Relaxed structures from a DFT study of SiMe3(NMe2) adsorbed on amorphous InGaZnO4 with 6.9 OH per nm²

They can include metastable forms and reference structures, such as a clean host or a free molecule. Learned potentials proposed many of the starting structures, and made any amorphous part.

A slab (C5Ga12H29In12NO55SiZn12), relaxed in r2SCAN+rVV10 with the first 49 atoms held:
127
Lattice="10.829 0 0 0.3179 10.7511 0 0 0 33" pbc="T T F"
H 6.159 1.301 5.038
H 9.985 6.903 5
O 6.706 1.677 5.732
H 1.831 8.44 5.737
O 10.09 6.826 5.95
H 6.772 5.285 6.134
O 8.868 9.608 6.05
O 2.513 8.651 6.381
H 3.297 10.146 6.561
Zn 3.717 7.121 6.902
Zn 6.086 3.032 7.03
O 6.423 4.947 6.963
O 2.601 5.678 7.016
In 7.698 0.346 7.124
Zn 0.766 6.134 7.088
Ga 9.493 8.29 7.071
O 3.888 10.652 7.162
O 5.386 7.717 7.442
O 4.489 2.702 8.114
O 0.259 7.92 8.051
O 1.716 3.176 8.243
Zn 1.709 9.127 8.236
Ga 4.83 9.322 8.173
O 7.258 2.042 8.269
In 2.622 1.39 8.402
H 9.552 5.044 8.396
O 10.501 5.272 8.447
O 8.415 7.617 8.45
O 6.345 10.305 8.376
In 3.377 4.463 8.578
In 6.727 6.307 8.645
O 9.246 10.389 8.787
O 0.994 0.127 8.881
O 3.435 8.629 9.243
In 5.629 1.426 9.6
O 8.09 4.944 9.619
O 4.987 5.459 9.582
Ga 10.218 0.599 9.681
O 9.913 2.411 9.734
Zn 8.079 2.971 9.749
In 10.23 7.105 9.838
In 7.68 9.351 9.783
In 0.573 3.853 9.89
O 3.678 0.929 10.12
O 2.184 5.177 10.183
Zn 4.381 7.154 10.381
O 6.287 7.765 10.385
O 6.467 2.804 10.964
Zn 2.419 8.977 10.968
O 0.556 8.511 10.887
O 6.584 0.075 10.975
O 1.536 2.353 11.109
O 10.395 5.543 11.21
Zn 5.669 4.564 11.298
Ga 8.675 4.985 11.434
O 9.953 0.345 11.523
O 8.752 8.313 11.488
Ga 2.891 1.186 11.865
O 3.316 7.32 11.906
Ga 7.085 7.534 12.065
Ga 10.27 9.344 12.093
O 8.895 3.312 12.201
O 7.176 5.713 12.213
In 2.34 5.413 12.271
O 3.068 10.099 12.32
In 10.741 2.19 12.438
In 6.538 1.268 12.603
O 4.268 4.582 12.662
O 4.449 1.649 12.879
O 6.03 8.419 13.248
Zn 4.112 8.61 13.164
O 1.594 1.307 13.432
O 0.969 4.053 13.485
Ga 4.708 3.231 13.804
O 1.416 6.544 13.842
O 10.769 9.6 13.849
O 7.437 0.001 14.033
O 6.595 2.948 14.041
Ga 8.395 3.398 14.01
Zn 1.881 10.28 14.187
H 1.895 7.268 14.297
O 9.714 2.134 14.439
O 9.11 5.007 14.516
Zn 9.213 0.327 14.72
Ga 0.226 5.344 14.697
O 2.915 8.701 14.741
Ga 6.923 9.23 14.657
In 1.521 2.544 15.072
H 4.015 6.087 15.149
O 8.233 8.011 15.053
O 3.578 3.127 15.266
Zn 10.25 8.487 15.354
H 3.458 8.87 15.522
H 5.633 5.522 15.607
Ga 8.603 6.34 15.723
H 5.192 7.219 15.82
C 4.817 6.195 15.885
O 10.437 6.7 15.917
O 5.636 9.541 15.912
O 1.447 0.664 16.018
H 5.489 10.485 16.031
H 3.758 3.593 16.16
O 0.804 4.192 16.168
O 10.036 10.165 16.396
H 0.644 0.418 16.502
H 0.139 4.115 16.859
O 7.716 5.579 17.078
H 1.748 6.337 17.115
H 9.374 10.113 17.09
H 6.093 3.83 17.263
H 5.191 2.325 17.546
H 7.173 6.216 17.549
Si 4.163 5.846 17.597
N 4.036 4.078 17.698
H 2.633 7.729 17.731
C 2.504 6.647 17.837
C 5.309 3.366 17.864
H 2.844 2.439 18.265
H 2.064 4.022 18.422
C 3.003 3.487 18.547
H 5.627 7.504 18.729
H 2.107 6.473 18.841
H 5.641 3.367 18.911
C 5.279 6.493 18.963
H 6.147 5.864 19.171
H 3.284 3.507 19.61
H 4.71 6.564 19.894

A slab (C5Ga12H29In12NO55SiZn12), relaxed in r2SCAN+rVV10 with the first 49 atoms held:
127
Lattice="10.829 0 0 0.3179 10.7511 0 0 0 33" pbc="T T F"
H 6.159 1.301 5.038
H 9.985 6.903 5
O 6.706 1.677 5.732
H 1.831 8.44 5.737
O 10.09 6.826 5.95
H 6.772 5.285 6.134
O 8.868 9.608 6.05
O 2.513 8.651 6.381
H 3.297 10.146 6.561
Zn 3.717 7.121 6.902
Zn 6.086 3.032 7.03
O 6.423 4.947 6.963
O 2.601 5.678 7.016
In 7.698 0.346 7.124
Zn 0.766 6.134 7.088
Ga 9.493 8.29 7.071
O 3.888 10.652 7.162
O 5.386 7.717 7.442
O 4.489 2.702 8.114
O 0.259 7.92 8.051
O 1.716 3.176 8.243
Zn 1.709 9.127 8.236
Ga 4.83 9.322 8.173
O 7.258 2.042 8.269
In 2.622 1.39 8.402
H 9.552 5.044 8.396
O 10.501 5.272 8.447
O 8.415 7.617 8.45
O 6.345 10.305 8.376
In 3.377 4.463 8.578
In 6.727 6.307 8.645
O 9.246 10.389 8.787
O 0.994 0.127 8.881
O 3.435 8.629 9.243
In 5.629 1.426 9.6
O 8.09 4.944 9.619
O 4.987 5.459 9.582
Ga 10.218 0.599 9.681
O 9.913 2.411 9.734
Zn 8.079 2.971 9.749
In 10.23 7.105 9.838
In 7.68 9.351 9.783
In 0.573 3.853 9.89
O 3.678 0.929 10.12
O 2.184 5.177 10.183
Zn 4.381 7.154 10.381
O 6.287 7.765 10.385
O 6.467 2.804 10.964
Zn 2.419 8.977 10.968
O 0.562 8.555 10.775
O 6.592 0.083 10.995
O 1.512 2.361 11.242
O 10.422 5.548 11.212
Zn 5.693 4.582 11.278
Ga 8.7 4.99 11.426
O 8.765 8.297 11.447
O 9.962 0.341 11.532
Ga 2.905 1.223 11.861
O 3.297 7.344 11.895
Ga 7.107 7.54 12.056
Ga 10.289 9.319 12.053
O 8.913 3.321 12.195
O 7.195 5.719 12.205
In 2.299 5.425 12.275
O 3.072 10.146 12.286
In 6.573 1.306 12.614
In 10.707 2.122 12.582
O 4.259 4.64 12.617
O 4.437 1.682 12.902
Zn 4.136 8.602 13.144
O 6.052 8.472 13.201
O 0.92 4.066 13.569
O 1.54 1.268 13.665
Ga 4.726 3.297 13.741
O 10.99 9.252 13.692
O 1.494 6.517 13.901
Zn 1.854 10.139 13.943
O 6.588 3.051 13.975
Ga 8.388 3.516 13.985
O 7.341 0.168 14.204
H 1.904 7.316 14.283
O 9.595 2.209 14.52
O 9.103 5.12 14.49
Ga 6.878 9.315 14.637
O 2.98 8.737 14.73
Ga 0.214 5.454 14.766
O 8.237 8.163 14.991
In 1.516 2.673 15.163
O 3.655 3.3 15.282
Zn 10.226 8.637 15.324
Zn 8.707 0.784 15.485
H 3.587 8.952 15.455
H 3.671 4.146 15.747
Ga 8.528 6.472 15.655
O 5.489 9.573 15.813
H 5.241 10.503 15.777
O 10.345 6.806 15.943
H 6.34 2.434 16.167
O 1.012 4.456 16.212
O 10.232 10.276 16.331
H 11.084 10.75 16.435
O 1.268 1.218 16.597
H 8.441 3.547 16.745
O 7.282 5.788 16.757
H 5.867 1.028 17.142
C 6.475 1.934 17.127
H 0.572 4.555 17.06
H 6.754 6.489 17.15
N 7.902 1.578 17.314
H 1.69 1.385 17.444
H 9.747 2.597 17.491
C 8.679 2.822 17.525
H 8.631 8.979 17.725
H 6.929 9.487 17.721
H 6.127 2.603 17.921
C 7.859 9.496 18.297
H 8.427 3.3 18.48
H 10.567 0.347 18.598
Si 8.088 0.466 18.736
H 7.682 8.936 19.22
C 9.834 0.539 19.379
H 10.053 1.501 19.848
H 5.906 0.967 19.865
C 6.963 1.117 20.089
H 10.268 10.519 20.146
H 7.116 2.179 20.293
H 7.181 0.577 21.014

A slab (C5Ga12H29In12NO55SiZn12), relaxed in r2SCAN+rVV10 with the first 49 atoms held:
127
Lattice="10.829 0 0 0.3179 10.7511 0 0 0 33" pbc="T T F"
H 6.159 1.301 5.038
H 9.985 6.903 5
O 6.706 1.677 5.732
H 1.831 8.44 5.737
O 10.09 6.826 5.95
H 6.772 5.285 6.134
O 8.868 9.608 6.05
O 2.513 8.651 6.381
H 3.297 10.146 6.561
Zn 3.717 7.121 6.902
Zn 6.086 3.032 7.03
O 6.423 4.947 6.963
O 2.601 5.678 7.016
In 7.698 0.346 7.124
Zn 0.766 6.134 7.088
Ga 9.493 8.29 7.071
O 3.888 10.652 7.162
O 5.386 7.717 7.442
O 4.489 2.702 8.114
O 0.259 7.92 8.051
O 1.716 3.176 8.243
Zn 1.709 9.127 8.236
Ga 4.83 9.322 8.173
O 7.258 2.042 8.269
In 2.622 1.39 8.402
H 9.552 5.044 8.396
O 10.501 5.272 8.447
O 8.415 7.617 8.45
O 6.345 10.305 8.376
In 3.377 4.463 8.578
In 6.727 6.307 8.645
O 9.246 10.389 8.787
O 0.994 0.127 8.881
O 3.435 8.629 9.243
In 5.629 1.426 9.6
O 8.09 4.944 9.619
O 4.987 5.459 9.582
Ga 10.218 0.599 9.681
O 9.913 2.411 9.734
Zn 8.079 2.971 9.749
In 10.23 7.105 9.838
In 7.68 9.351 9.783
In 0.573 3.853 9.89
O 3.678 0.929 10.12
O 2.184 5.177 10.183
Zn 4.381 7.154 10.381
O 6.287 7.765 10.385
O 6.467 2.804 10.964
Zn 2.419 8.977 10.968
O 0.566 8.507 10.877
O 6.584 0.075 10.975
O 1.533 2.359 11.117
O 10.398 5.542 11.214
Zn 5.669 4.571 11.295
Ga 8.676 4.983 11.431
O 8.768 8.322 11.437
O 9.955 0.348 11.52
Ga 2.89 1.192 11.86
O 3.296 7.316 11.901
Ga 7.121 7.543 12.086
Ga 10.277 9.341 12.072
O 8.907 3.311 12.2
O 7.184 5.716 12.219
In 2.31 5.422 12.279
O 3.053 10.104 12.327
In 10.748 2.18 12.452
In 6.52 1.262 12.599
O 4.255 4.598 12.653
O 4.441 1.656 12.866
Zn 4.098 8.604 13.146
O 6 8.469 13.204
O 1.621 1.33 13.447
O 0.963 4.053 13.525
Ga 4.705 3.241 13.782
O 1.34 6.563 13.842
O 10.817 9.63 13.812
O 6.582 2.939 14.021
Ga 8.384 3.348 13.998
O 7.403 0.04 14.077
Zn 1.902 10.298 14.181
H 1.872 7.262 14.281
O 9.707 2.095 14.431
O 8.396 7.909 14.416
O 9.101 4.905 14.607
Ga 7.044 9.162 14.562
Zn 9.217 0.295 14.719
O 2.893 8.674 14.718
Ga 0.209 5.324 14.753
In 1.564 2.565 15.085
Zn 10.32 8.41 15.204
O 3.6 3.185 15.259
Ga 8.509 6.41 15.503
H 3.333 8.684 15.575
O 10.333 6.68 15.931
O 1.45 0.672 16.023
H 3.946 3.365 16.216
O 0.849 4.201 16.221
H 4.675 6.081 16.188
O 6.159 9.036 16.151
O 9.965 10.022 16.336
H 0.654 0.43 16.516
H 2.92 6.057 16.46
H 6.047 9.884 16.588
H 6.055 2.4 16.715
O 7.176 6.244 16.684
H 6.719 7.097 16.749
H 0.177 4.114 16.903
C 3.891 6.21 16.938
H 6.361 4.128 16.985
H 9.302 9.921 17.024
H 3.947 7.244 17.292
C 5.93 3.226 17.423
H 4.05 1.381 17.652
N 4.501 3.432 17.7
C 3.92 2.24 18.318
H 6.487 2.987 18.339
Si 4.098 5.035 18.369
H 2.849 2.372 18.474
H 1.691 4.518 18.668
H 6.392 5.74 18.987
H 4.387 2.002 19.284
C 2.491 4.893 19.307
C 5.453 5.592 19.524
H 2.192 5.889 19.646
H 5.18 6.543 19.989
H 2.569 4.253 20.188
H 5.62 4.871 20.328

A slab (C5Ga12H29In12NO55SiZn12), relaxed in r2SCAN+rVV10 with the first 49 atoms held:
127
Lattice="10.829 0 0 0.3179 10.7511 0 0 0 33" pbc="T T F"
H 6.159 1.301 5.038
H 9.985 6.903 5
O 6.706 1.677 5.732
H 1.831 8.44 5.737
O 10.09 6.826 5.95
H 6.772 5.285 6.134
O 8.868 9.608 6.05
O 2.513 8.651 6.381
H 3.297 10.146 6.561
Zn 3.717 7.121 6.902
Zn 6.086 3.032 7.03
O 6.423 4.947 6.963
O 2.601 5.678 7.016
In 7.698 0.346 7.124
Zn 0.766 6.134 7.088
Ga 9.493 8.29 7.071
O 3.888 10.652 7.162
O 5.386 7.717 7.442
O 4.489 2.702 8.114
O 0.259 7.92 8.051
O 1.716 3.176 8.243
Zn 1.709 9.127 8.236
Ga 4.83 9.322 8.173
O 7.258 2.042 8.269
In 2.622 1.39 8.402
H 9.552 5.044 8.396
O 10.501 5.272 8.447
O 8.415 7.617 8.45
O 6.345 10.305 8.376
In 3.377 4.463 8.578
In 6.727 6.307 8.645
O 9.246 10.389 8.787
O 0.994 0.127 8.881
O 3.435 8.629 9.243
In 5.629 1.426 9.6
O 8.09 4.944 9.619
O 4.987 5.459 9.582
Ga 10.218 0.599 9.681
O 9.913 2.411 9.734
Zn 8.079 2.971 9.749
In 10.23 7.105 9.838
In 7.68 9.351 9.783
In 0.573 3.853 9.89
O 3.678 0.929 10.12
O 2.184 5.177 10.183
Zn 4.381 7.154 10.381
O 6.287 7.765 10.385
O 6.467 2.804 10.964
Zn 2.419 8.977 10.968
O 0.56 8.507 10.882
O 6.575 0.07 10.965
O 1.542 2.362 11.118
O 10.398 5.543 11.212
Zn 5.668 4.564 11.274
Ga 8.68 4.978 11.437
O 9.967 0.34 11.525
O 8.761 8.32 11.475
Ga 2.896 1.188 11.87
O 3.301 7.314 11.902
Ga 7.098 7.559 12.065
Ga 10.286 9.337 12.098
O 8.908 3.306 12.198
O 7.186 5.729 12.219
In 2.317 5.422 12.29
O 3.062 10.101 12.32
In 10.755 2.182 12.447
In 6.538 1.242 12.597
O 4.292 4.622 12.667
O 4.448 1.662 12.888
O 6.009 8.456 13.21
Zn 4.097 8.602 13.16
O 1.627 1.315 13.447
O 0.979 4.066 13.53
Ga 4.768 3.254 13.77
O 1.378 6.566 13.867
O 10.799 9.578 13.851
O 7.443 0.002 14.025
O 6.623 2.885 14.007
Ga 8.414 3.353 14.012
H 6.481 5.69 14.192
Zn 1.889 10.281 14.203
H 1.882 7.276 14.318
O 9.744 2.087 14.428
O 9.175 4.885 14.605
Ga 6.929 9.222 14.628
Zn 9.229 0.283 14.706
Ga 0.208 5.372 14.778
O 2.939 8.704 14.755
O 8.274 8.021 14.872
In 1.526 2.568 15.069
O 6.581 5.671 15.153
O 3.641 3.214 15.272
Zn 10.201 8.424 15.32
Ga 8.299 6.279 15.55
H 3.48 8.841 15.544
H 3.657 4.042 15.767
O 10.265 6.661 15.943
O 1.451 0.699 16.027
O 5.735 9.508 15.978
H 5.58 10.451 16.097
O 1.02 4.28 16.203
H 4.617 6.261 16.288
O 10.027 10.127 16.389
H 0.644 0.454 16.504
H 6.465 3.534 16.521
H 0.504 4.268 17.013
H 9.335 10.099 17.055
C 4.812 6.514 17.329
H 5.037 7.584 17.35
C 6.179 3.69 17.563
N 7.865 6.155 17.609
H 5.165 3.297 17.683
H 7.285 8.196 17.676
H 8.872 4.3 17.787
H 3.914 6.353 17.934
H 9.03 7.889 17.872
Si 6.199 5.493 18.024
H 9.886 5.748 17.988
C 8.028 7.537 18.129
H 6.827 3.097 18.213
C 8.917 5.302 18.218
H 7.922 7.558 19.218
H 8.792 5.23 19.302
C 6.052 5.609 19.894
H 5.128 5.099 20.181
H 5.964 6.64 20.245
H 6.863 5.128 20.444

The free adsorbate (C5H15NSi), relaxed in r2SCAN+rVV10:
22
C5H15NSi
Si -0.008 0.617 -0.185
C -1.705 1.391 -0.088
H -1.638 2.452 -0.342
H -2.4 0.927 -0.79
H -2.137 1.326 0.912
C 1.084 1.36 1.149
H 1.193 2.44 1.022
H 2.086 0.926 1.128
H 0.67 1.185 2.145
C 0.767 0.983 -1.847
H 1.789 0.607 -1.925
H 0.811 2.063 -2.01
H 0.184 0.544 -2.659
C -1.166 -1.69 0.862
N -0.176 -1.101 -0.016
C 1.002 -1.937 -0.132
H -2.064 -1.075 0.899
H -0.798 -1.822 1.893
H -1.457 -2.681 0.493
H 1.727 -1.49 -0.813
H 0.736 -2.923 -0.533
H 1.502 -2.102 0.836
